Relaxed surfaces of Zr3NbC4 (R-3m)

Miller indices refer to the conventional cell with roughly a = 3.3 Å, c = 32.3 Å. A slab's termination, or an adsorbate's site, needn't be the most stable one. Unless it was free, the lattice is the bulk crystal's, which may come from another functional.

A (0001) slab with C2NbZr2 beyond the crystal's formula (C6Nb2Zr5), relaxed in r2SCAN:
13
Lattice="3.2864 0 0 -1.6432 2.8461 0 0 0 31.0412" pbc="T T F"
Zr 0 0 7.648
C 1.643 0.949 8.848
Nb 0 1.897 10.151
C 0 0 11.411
Zr 1.643 0.949 12.78
C 0 1.897 14.15
Zr 0 0 15.521
C 1.643 0.949 16.891
Zr 0 1.897 18.261
C 0 0 19.63
Nb 1.643 0.949 20.89
C 0 1.897 22.193
Zr 0 0 23.393

A (0001) slab with Zr beyond the crystal's formula (C4NbZr4), relaxed in r2SCAN:
9
Lattice="3.2864 0 0 -1.6432 2.8461 0 0 0 25.7492" pbc="T T F"
Zr 0 0 7.667
C 1.643 0.949 8.809
Zr 0 1.897 10.296
C 0 0 11.622
Nb 1.643 0.949 12.875
C 0 1.897 14.127
Zr 0 0 15.453
C 1.643 0.949 16.94
Zr 0 1.897 18.083

A (0001) slab with C2Zr3 beyond the crystal's formula (C6NbZr6), relaxed in r2SCAN:
13
Lattice="3.2864 0 0 -1.6432 2.8461 0 0 0 31.2064" pbc="T T F"
Zr 0 0 7.628
C 1.643 0.949 8.782
Zr 0 1.897 10.269
C 0 0 11.604
Zr 1.643 0.949 12.943
C 0 1.897 14.36
Nb 0 0 15.603
C 1.643 0.949 16.846
Zr 0 1.897 18.264
C 0 0 19.602
Zr 1.643 0.949 20.937
C 0 1.897 22.424
Zr 0 0 23.578
